Relaxed structures from a DFT study of these cases:
- solid C9H27ClGe4 (SMILES [CH3][Ge]([CH3])([CH3])[Ge]([Cl])([Ge]([CH3])([CH3])[CH3])[Ge]([CH3])([CH3])[CH3]); molecular crystal, 8 formula units per primitive cell, hypothetical packing copied from the Si analogue
- gaseous C9H27ClGe4 (SMILES [CH3][Ge]([CH3])([CH3])[Ge]([Cl])([Ge]([CH3])([CH3])[CH3])[Ge]([CH3])([CH3])[CH3]); 8 formula units per primitive cell, hypothetical packing copied from the Si analogue

They can include metastable forms, forms that only their symmetry keeps from distorting, and reference structures, such as a clean host or a free molecule. Many lattices were held, and may come from another functional.

The crystal (C9H27ClGe4), relaxed in rev-vdW-DF2 with the lattice free:
{"group": "Pa-3", "cell": {"a": 15.433}, "sites": [["C", "24d", 0.0109, 0.6688, 0.1743], ["C", "24d", 0.0121, 0.6806, 0.8131], ["C", "24d", 0.0674, 0.6253, 0.3706], ["Cl", "8c", 0.2444, 0.2444, 0.2444], ["Ge", "8c", 0.1592, 0.1592, 0.1592], ["Ge", "24d", 0.0108, 0.195, 0.2029], ["H", "24d", 0.0052, 0.6609, 0.8813], ["H", "24d", 0.0054, 0.1014, 0.3421], ["H", "24d", 0.0274, 0.2125, 0.3668], ["H", "24d", 0.0328, 0.1423, 0.7268], ["H", "24d", 0.0542, 0.5557, 0.3625], ["H", "24d", 0.0593, 0.6423, 0.4394], ["H", "24d", 0.0788, 0.6672, 0.7918], ["H", "24d", 0.0803, 0.6797, 0.1618], ["H", "24d", 0.1349, 0.6387, 0.3514]]}

A free molecule (9 C, 1 Cl, 4 Ge and 27 H atoms), relaxed in rev-vdW-DF2:
41
pbc="F F F"
H -0.184 2.389 -2.119
H -0.028 0.951 -3.168
H 1.108 2.316 -3.349
H 3.435 2.829 -1.136
H 2.112 3.054 0.045
H 3.418 1.879 0.38
H 3.65 0.265 -2.918
H 2.444 -1.054 -2.835
H 3.624 -0.843 -1.511
H -2.417 2.001 0.622
H -0.998 3.086 0.649
H -2.106 3.03 2.048
H -2.09 0.477 4.061
H -2.557 -0.507 2.644
H -1.135 -0.971 3.623
H 0.428 2.334 4.034
H 1.475 2.495 2.592
H 1.534 1.003 3.573
H -2.439 -0.361 -2.038
H -3.211 -0.65 -0.453
H -3.355 -1.867 -1.752
H -0.814 -3.73 -2.553
H 0.026 -2.212 -2.983
H 0.789 -3.364 -1.848
H -2.119 -4.165 0.258
H -2.091 -2.903 1.525
H -0.599 -3.805 1.135
Cl 1.987 -1.588 1.393
C 0.532 1.724 -2.622
C 2.788 2.315 -0.409
C 3 -0.313 -2.244
C -1.63 2.426 1.261
C -1.705 -0.121 3.222
C 0.875 1.793 3.187
C -2.683 -1.129 -1.29
C -0.166 -2.927 -2.17
C -1.514 -3.367 0.713
Ge 1.762 0.901 -1.317
Ge -0.548 0.997 2.087
Ge -1.047 -2.031 -0.653
Ge 0.449 -0.359 0.315

A free molecule (9 C, 1 Cl, 4 Ge and 27 H atoms), relaxed in rev-vdW-DF2:
41
pbc="F F F"
H 4.001 0.355 0.333
H 3.307 1.986 0.549
H 4.301 1.626 -0.894
H 3.229 -0.139 -3.252
H 2.891 -1.523 -2.171
H 1.599 -0.869 -3.22
H 1.759 2.702 -2.699
H 0.815 2.958 -1.205
H 0.16 1.929 -2.511
H -2.842 1.406 0.901
H -1.689 2.659 0.359
H -2.459 2.788 1.965
H -2.066 -0.629 3.243
H -0.43 -0.623 3.959
H -1.584 0.688 4.354
H 0.404 2.951 3.487
H 1.147 2.983 1.861
H 1.686 1.776 3.065
H 0.257 -3.952 -0.752
H 0.348 -3.109 -2.324
H -1.072 -4.127 -1.939
H -3.267 -3.216 0.105
H -2.072 -3.013 1.421
H -3.156 -1.661 0.979
H -2.93 -1.489 -2.622
H -1.452 -0.53 -2.912
H -2.662 0.031 -1.723
Cl 1.664 -1.834 1.539
C 3.561 1.215 -0.191
C 2.471 -0.605 -2.605
C 1.077 2.223 -1.98
C -2.042 2.085 1.228
C -1.232 0.013 3.56
C 0.817 2.327 2.679
C -0.33 -3.431 -1.521
C -2.575 -2.507 0.585
C -2.167 -0.857 -2.143
Ge 1.957 0.65 -1.177
Ge -0.56 1.069 2.044
Ge -1.248 -1.883 -0.73
Ge 0.384 -0.423 0.355
